Relaxed structures from a DFT study of B on Si's site next to a vacancy of Si in Si (Fd-3m)

They can include metastable forms, forms that only their symmetry keeps from distorting, and reference structures, such as a clean host or a free molecule. Many lattices were held, and may come from another functional. Learned potentials proposed many of the starting structures, and made any amorphous part.

A supercell with the defect (1 B and 214 Si atoms, charge -1, net moment 2 μB), relaxed in r2SCAN:
215
Lattice="16.3327 0 0 0 0 16.3327 0 -16.3327 0" pbc="T T T"
Si 0.542 -15.753 0.597
Si 0.676 -4.707 0.626
Si 3.348 -2.035 0.628
Si 14.392 -1.886 0.576
Si 6.12 -15.653 0.68
Si 11.574 -15.646 0.686
Si 3.375 -12.96 0.67
Si 8.844 -12.928 0.681
Si 14.286 -12.939 0.687
Si 0.679 -10.213 0.679
Si 6.117 -10.209 0.677
Si 11.569 -10.204 0.679
Si 3.395 -7.476 0.678
Si 8.852 -7.474 0.672
Si 14.294 -7.48 0.675
Si 6.117 -4.754 0.677
Si 11.604 -4.732 0.659
Si 8.852 -2.038 0.676
Si 4.754 -14.293 2.039
Si 10.206 -14.29 2.042
Si 15.657 -14.319 2.016
Si 2.038 -11.58 2.037
Si 7.482 -11.566 2.041
Si 12.931 -11.567 2.04
Si 4.759 -8.841 2.038
Si 10.209 -8.839 2.037
Si 15.654 -8.843 2.036
Si 2.029 -6.085 2.007
Si 7.485 -6.116 2.034
Si 12.938 -6.108 2.031
Si 4.727 -3.387 2.006
Si 10.224 -3.396 2.029
Si 15.637 -3.338 1.977
Si 1.991 -0.661 1.989
Si 7.486 -0.679 2.037
Si 12.962 -0.68 2.009
Si 3.379 -15.661 3.377
Si 8.844 -15.651 3.404
Si 14.285 -15.645 3.398
Si 0.671 -12.943 3.391
Si 6.118 -12.931 3.401
Si 11.567 -12.928 3.404
Si 3.398 -10.21 3.397
Si 8.847 -10.204 3.4
Si 14.292 -10.205 3.402
Si 0.681 -7.465 3.382
Si 6.125 -7.482 3.398
Si 11.575 -7.475 3.393
Si 3.396 -4.754 3.391
Si 8.854 -4.755 3.391
Si 14.309 -4.731 3.366
Si 0.679 -2.036 3.381
Si 6.106 -2.038 3.382
Si 11.586 -2.028 3.383
Si 15.65 -6.107 4.744
Si 7.482 -3.395 4.747
Si 12.939 -3.395 4.746
Si 2.037 -14.295 4.755
Si 7.481 -14.291 4.765
Si 12.929 -14.29 4.766
Si 4.759 -11.568 4.764
Si 10.207 -11.566 4.764
Si 15.651 -11.571 4.76
Si 2.037 -8.838 4.751
Si 7.485 -8.844 4.761
Si 12.932 -8.84 4.76
Si 4.76 -6.118 4.754
Si 10.211 -6.118 4.757
Si 2.035 -3.393 4.752
Si 4.752 -0.676 4.75
Si 10.215 -0.68 4.757
Si 15.653 -0.677 4.751
Si 0.678 -15.655 6.122
Si 6.117 -15.654 6.125
Si 11.568 -15.653 6.128
Si 3.397 -12.935 6.124
Si 8.846 -12.931 6.127
Si 14.291 -12.93 6.128
Si 0.681 -10.207 6.126
Si 6.125 -10.208 6.124
Si 11.572 -10.206 6.124
Si 3.403 -7.485 6.118
Si 8.85 -7.483 6.12
Si 14.297 -7.476 6.117
Si 0.681 -4.76 6.117
Si 6.128 -4.76 6.116
Si 11.578 -4.757 6.114
Si 3.4 -2.04 6.119
Si 8.849 -2.039 6.121
Si 14.295 -2.039 6.118
Si 4.757 -14.294 7.492
Si 10.207 -14.293 7.491
Si 15.653 -14.294 7.489
Si 2.036 -11.58 7.494
Si 7.484 -11.571 7.489
Si 12.931 -11.569 7.491
Si 4.762 -8.848 7.484
Si 10.21 -8.846 7.485
Si 15.65 -8.842 7.488
Si 2.041 -6.124 7.48
Si 7.489 -6.122 7.481
Si 12.934 -6.12 7.483
Si 4.766 -3.4 7.479
Si 10.221 -3.4 7.486
Si 15.654 -3.401 7.483
Si 2.04 -0.682 7.486
Si 7.483 -0.682 7.488
Si 12.935 -0.682 7.486
Si 3.402 -10.215 8.848
Si 8.849 -10.21 8.848
Si 6.128 -7.488 8.845
Si 11.574 -7.486 8.846
Si 3.407 -4.766 8.839
Si 8.854 -4.763 8.843
Si 0.68 -2.043 8.85
Si 3.394 -15.655 8.858
Si 8.848 -15.656 8.856
Si 14.293 -15.656 8.851
Si 0.68 -12.951 8.869
Si 6.123 -12.934 8.852
Si 11.573 -12.935 8.855
Si 14.297 -10.213 8.856
Si 0.684 -7.48 8.853
Si 14.293 -4.759 8.85
Si 6.118 -2.043 8.854
Si 11.588 -2.045 8.862
Si 2.027 -14.326 10.249
Si 7.483 -14.296 10.217
Si 12.936 -14.298 10.219
Si 4.758 -11.578 10.216
Si 10.209 -11.572 10.213
Si 15.649 -11.585 10.224
Si 2.04 -8.853 10.21
Si 7.488 -8.85 10.21
Si 12.934 -8.847 10.213
Si 4.766 -6.126 10.206
Si 10.216 -6.123 10.209
Si 15.652 -6.114 10.217
Si 2.048 -3.408 10.204
Si 7.492 -3.402 10.206
Si 12.963 -3.394 10.24
Si 4.753 -0.683 10.221
Si 10.223 -0.682 10.217
Si 15.653 -0.683 10.215
Si 0.674 -15.709 11.627
Si 6.115 -15.656 11.58
Si 11.597 -15.669 11.592
Si 14.307 -12.964 11.597
Si 3.394 -12.943 11.58
Si 8.851 -12.939 11.576
Si 0.681 -10.218 11.575
Si 6.126 -10.216 11.572
Si 11.577 -10.217 11.575
Si 3.406 -7.493 11.567
Si 8.854 -7.489 11.569
Si 14.294 -7.481 11.575
Si 0.691 -4.751 11.581
Si 6.132 -4.767 11.565
Si 11.579 -4.76 11.572
Si 3.389 -2.052 11.584
Si 8.852 -2.043 11.571
Si 14.343 -2.042 11.62
Si 4.725 -14.326 12.947
Si 10.221 -14.3 12.934
Si 2.032 -11.584 12.943
Si 7.48 -11.583 12.938
Si 12.939 -11.585 12.936
Si 4.764 -8.854 12.933
Si 10.221 -8.844 12.932
Si 15.654 -8.85 12.932
Si 2.047 -6.129 12.925
Si 7.492 -6.126 12.93
Si 12.964 -6.089 12.938
Si 4.769 -3.407 12.924
Si 10.219 -3.398 12.933
Si 7.488 -0.683 12.931
Si 15.63 -14.356 12.991
Si 15.795 -3.299 13.03
Si 1.94 -0.826 13.033
Si 12.984 -0.669 12.979
B 0.983 -2.345 13.987
Si 3.345 -15.707 14.299
Si 8.851 -15.656 14.294
Si 0.675 -12.959 14.3
Si 6.103 -12.95 14.296
Si 11.584 -12.948 14.302
Si 3.399 -10.217 14.295
Si 8.846 -10.208 14.292
Si 14.295 -10.215 14.295
Si 0.681 -7.484 14.291
Si 6.117 -7.479 14.288
Si 11.589 -7.468 14.287
Si 8.853 -4.762 14.289
Si 3.386 -4.747 14.279
Si 14.345 -4.709 14.29
Si 6.122 -2.041 14.292
Si 11.589 -2.041 14.291
Si 14.376 -15.757 14.428
Si 1.937 -3.296 15.51
Si 12.96 -14.322 15.649
Si 12.935 -8.844 15.649
Si 4.751 -6.11 15.65
Si 15.654 -6.114 15.648
Si 7.488 -3.4 15.649
Si 1.983 -14.353 15.678
Si 7.484 -14.294 15.652
Si 4.75 -11.583 15.66
Si 10.213 -11.573 15.652
Si 15.652 -11.582 15.655
Si 2.04 -8.848 15.651
Si 7.483 -8.841 15.653
Si 10.227 -6.109 15.65
Si 12.995 -3.34 15.663
Si 4.757 -0.68 15.652
Si 10.221 -0.68 15.651

A supercell with the defect (1 B and 62 Si atoms, charge -1, net moment 2 μB), relaxed in HSE06:
63
Lattice="10.8884 0 0 0 0 10.8885 0 -10.8885 0" pbc="T T T"
Si 0.673 -10.262 0.732
Si 6.132 -10.217 0.7
Si 3.405 -7.504 0.682
Si 8.864 -7.504 0.703
Si 0.696 -4.762 0.693
Si 6.145 -4.767 0.672
Si 3.399 -2.055 0.685
Si 8.895 -2.038 0.72
Si 2.038 -6.148 2.047
Si 7.516 -6.11 2.049
Si 4.777 -3.411 2.034
Si 4.743 -8.875 2.06
Si 10.179 -8.906 2.093
Si 10.345 -3.301 2.134
Si 1.953 -0.829 2.131
Si 7.525 -0.672 2.076
B 0.983 -2.347 3.099
Si 3.35 -10.261 3.412
Si 0.671 -7.519 3.412
Si 6.123 -7.486 3.405
Si 3.389 -4.759 3.388
Si 8.897 -4.723 3.401
Si 6.135 -2.045 3.401
Si 8.907 -10.307 3.527
Si 1.947 -3.298 4.628
Si 1.99 -8.904 4.794
Si 7.503 -8.863 4.76
Si 4.758 -6.112 4.773
Si 10.21 -6.127 4.762
Si 7.542 -3.349 4.769
Si 4.769 -0.677 4.76
Si 0.556 -10.304 6.065
Si 6.118 -10.195 6.13
Si 3.379 -7.5 6.109
Si 8.839 -7.484 6.132
Si 0.68 -4.721 6.076
Si 6.145 -4.735 6.105
Si 3.362 -2.034 6.078
Si 8.918 -1.907 6.052
Si 10.199 -3.348 7.43
Si 2.006 -0.667 7.448
Si 10.211 -8.861 7.47
Si 4.749 -8.838 7.487
Si 2.032 -6.106 7.457
Si 7.486 -6.104 7.482
Si 4.756 -3.386 7.455
Si 7.506 -0.666 7.464
Si 3.384 -10.213 8.842
Si 0.678 -7.486 8.849
Si 6.126 -7.481 8.845
Si 3.41 -4.765 8.827
Si 8.864 -4.736 8.825
Si 0.683 -2.044 8.836
Si 6.135 -2.031 8.835
Si 8.84 -10.196 8.852
Si 2.025 -8.873 10.23
Si 7.483 -8.84 10.222
Si 4.765 -6.125 10.207
Si 10.197 -6.113 10.212
Si 2.049 -3.409 10.196
Si 7.516 -3.388 10.214
Si 4.764 -0.681 10.208
Si 10.211 -0.677 10.202

A supercell with the defect (1 B and 62 Si atoms, charge -1, net moment 2 μB), relaxed in PBEsol:
63
Lattice="10.8884 0 0 0 0 10.8885 0 -10.8885 0" pbc="T T T"
Si 0.669 -10.271 0.743
Si 6.129 -10.215 0.702
Si 3.403 -7.506 0.683
Si 8.869 -7.511 0.713
Si 0.694 -4.77 0.694
Si 6.149 -4.767 0.669
Si 3.404 -2.056 0.682
Si 8.896 -2.044 0.719
Si 4.774 -3.419 2.037
Si 4.736 -8.881 2.068
Si 10.162 -8.938 2.121
Si 2.028 -6.161 2.056
Si 7.519 -6.107 2.052
Si 10.354 -3.294 2.142
Si 1.947 -0.843 2.139
Si 7.518 -0.684 2.077
B 0.983 -2.347 3.099
Si 3.339 -10.268 3.416
Si 0.661 -7.537 3.422
Si 6.125 -7.487 3.4
Si 3.385 -4.766 3.391
Si 8.9 -4.714 3.401
Si 6.133 -2.053 3.407
Si 8.903 -10.362 3.574
Si 1.938 -3.29 4.621
Si 1.964 -8.933 4.812
Si 7.498 -8.867 4.765
Si 4.765 -6.11 4.779
Si 10.209 -6.127 4.762
Si 7.585 -3.305 4.78
Si 4.769 -0.677 4.762
Si 9.02 -1.761 5.95
Si 0.508 -10.359 6.068
Si 6.111 -10.193 6.138
Si 3.369 -7.505 6.106
Si 8.837 -7.483 6.133
Si 0.678 -4.713 6.073
Si 6.166 -4.715 6.093
Si 3.361 -2.038 6.077
Si 10.191 -3.302 7.387
Si 7.533 -0.663 7.436
Si 10.206 -8.866 7.474
Si 4.742 -8.833 7.492
Si 2.028 -6.103 7.455
Si 7.486 -6.096 7.481
Si 4.764 -3.385 7.45
Si 2.005 -0.676 7.455
Si 3.383 -10.211 8.846
Si 0.683 -7.487 8.848
Si 6.126 -7.473 8.844
Si 3.413 -4.763 8.822
Si 8.875 -4.717 8.801
Si 0.678 -2.05 8.839
Si 6.155 -2.027 8.816
Si 8.832 -10.193 8.858
Si 2.017 -8.878 10.24
Si 7.477 -8.835 10.228
Si 4.76 -6.125 10.21
Si 10.19 -6.111 10.203
Si 2.047 -3.416 10.2
Si 7.52 -3.388 10.206
Si 4.774 -0.689 10.199
Si 10.208 -0.677 10.203

A supercell with the defect (1 B and 62 Si atoms, charge -1, net moment 2 μB), relaxed in RPBE:
63
Lattice="10.8884 0 0 0 0 10.8885 0 -10.8885 0" pbc="T T T"
Si 0.67 -10.268 0.741
Si 6.131 -10.216 0.702
Si 3.404 -7.505 0.683
Si 8.868 -7.511 0.713
Si 0.693 -4.768 0.694
Si 6.149 -4.767 0.669
Si 3.402 -2.056 0.684
Si 8.895 -2.041 0.719
Si 4.775 -3.417 2.037
Si 4.738 -8.879 2.066
Si 10.166 -8.934 2.118
Si 2.03 -6.158 2.054
Si 7.518 -6.107 2.052
Si 10.35 -3.296 2.14
Si 1.948 -0.837 2.138
Si 7.522 -0.681 2.08
B 0.98 -2.344 3.104
Si 3.342 -10.265 3.415
Si 0.663 -7.532 3.42
Si 6.126 -7.489 3.402
Si 3.387 -4.766 3.392
Si 8.898 -4.714 3.402
Si 6.134 -2.05 3.405
Si 8.913 -10.36 3.573
Si 1.941 -3.294 4.625
Si 1.966 -8.929 4.808
Si 7.503 -8.87 4.763
Si 4.764 -6.113 4.779
Si 10.208 -6.126 4.762
Si 7.579 -3.309 4.779
Si 4.768 -0.677 4.762
Si 9.01 -1.778 5.961
Si 0.507 -10.356 6.058
Si 6.113 -10.193 6.137
Si 3.369 -7.506 6.107
Si 8.838 -7.484 6.132
Si 0.678 -4.714 6.075
Si 6.164 -4.718 6.095
Si 3.362 -2.036 6.078
Si 10.192 -3.308 7.394
Si 7.53 -0.665 7.44
Si 10.207 -8.868 7.47
Si 4.743 -8.835 7.492
Si 2.028 -6.104 7.456
Si 7.487 -6.097 7.481
Si 4.762 -3.385 7.451
Si 2.001 -0.674 7.451
Si 3.381 -10.212 8.843
Si 0.682 -7.489 8.847
Si 6.126 -7.474 8.844
Si 3.413 -4.763 8.823
Si 8.874 -4.719 8.805
Si 0.679 -2.048 8.838
Si 6.152 -2.028 8.819
Si 8.834 -10.193 8.857
Si 2.018 -8.877 10.238
Si 7.478 -8.836 10.227
Si 4.761 -6.124 10.209
Si 10.191 -6.113 10.205
Si 2.047 -3.414 10.199
Si 7.52 -3.388 10.209
Si 4.772 -0.688 10.2
Si 10.208 -0.677 10.203

A supercell with the defect (1 B and 62 Si atoms, charge -1, net moment 2 μB), relaxed in r2SCAN:
63
Lattice="10.8884 0 0 0 0 10.8885 0 -10.8885 0" pbc="T T T"
Si 0.677 -10.257 0.725
Si 6.137 -10.222 0.702
Si 3.406 -7.503 0.679
Si 8.86 -7.502 0.701
Si 0.692 -4.757 0.687
Si 6.143 -4.768 0.676
Si 3.395 -2.054 0.689
Si 8.898 -2.039 0.722
Si 2.044 -6.138 2.04
Si 4.777 -3.406 2.038
Si 4.748 -8.875 2.057
Si 10.191 -8.897 2.088
Si 7.514 -6.111 2.053
Si 10.348 -3.306 2.138
Si 1.944 -0.819 2.14
Si 7.534 -0.667 2.084
B 0.987 -2.347 3.096
Si 3.359 -10.258 3.409
Si 0.68 -7.504 3.405
Si 6.127 -7.488 3.408
Si 3.394 -4.755 3.391
Si 8.897 -4.721 3.405
Si 6.142 -2.042 3.402
Si 8.918 -10.284 3.519
Si 1.943 -3.304 4.625
Si 1.997 -8.896 4.782
Si 7.503 -8.865 4.761
Si 4.756 -6.117 4.768
Si 10.209 -6.129 4.764
Si 7.537 -3.357 4.777
Si 4.769 -0.681 4.763
Si 8.924 -1.919 6.046
Si 0.562 -10.28 6.054
Si 6.123 -10.201 6.132
Si 3.382 -7.498 6.113
Si 8.84 -7.484 6.131
Si 0.677 -4.719 6.076
Si 6.139 -4.741 6.109
Si 3.359 -2.036 6.074
Si 10.191 -3.355 7.435
Si 1.997 -0.662 7.438
Si 10.209 -8.863 7.47
Si 4.75 -8.844 7.488
Si 2.028 -6.107 7.459
Si 7.483 -6.11 7.485
Si 4.748 -3.388 7.457
Si 7.505 -0.683 7.466
Si 3.382 -10.22 8.834
Si 8.84 -10.202 8.848
Si 0.676 -7.487 8.846
Si 6.125 -7.485 8.847
Si 3.406 -4.765 8.829
Si 8.86 -4.742 8.83
Si 0.68 -2.039 8.829
Si 6.127 -2.036 8.843
Si 2.028 -8.873 10.225
Si 7.483 -8.847 10.222
Si 4.763 -6.125 10.207
Si 10.201 -6.117 10.214
Si 2.044 -3.404 10.195
Si 7.514 -3.39 10.221
Si 4.756 -0.676 10.215
Si 10.209 -0.68 10.204
